Relaxed crystal structures

GeO2 (I-4m2), relaxed in HSE06:
{"group": "I-4m2", "cell": {"a": 9.081, "c": 5.125}, "sites": [["Ge", "8g", 0.1753, 0.1753, 0], ["O", "8i", 0.1983, 0, 0.1326], ["O", "8h", 0.8022, 0.3022, 0.25]]}

GeO2 (R3), relaxed in HSE06:
{"group": "R3", "cell": {"a": 8.352, "c": 8.106}, "sites": [["Ge", "9b", 0.2064, 0.9824, 0], ["O", "9b", 0.2747, 0.9708, 0.2004], ["O", "9b", 0.2046, 0.1888, 0.9691]]}

Rb2Ge3O7 (R-3), relaxed in HSE06:
{"group": "R-3", "cell": {"a": 5.446, "c": 19.371}, "sites": [["Rb", "6c", 0, 0, 0.194], ["Ge", "3a", 0, 0, 0], ["Ge", "6c", 0, 0, 0.4072], ["O", "3b", 0, 0, 0.5], ["O", "18f", 0.2275, 0.3135, 0.0579]]}
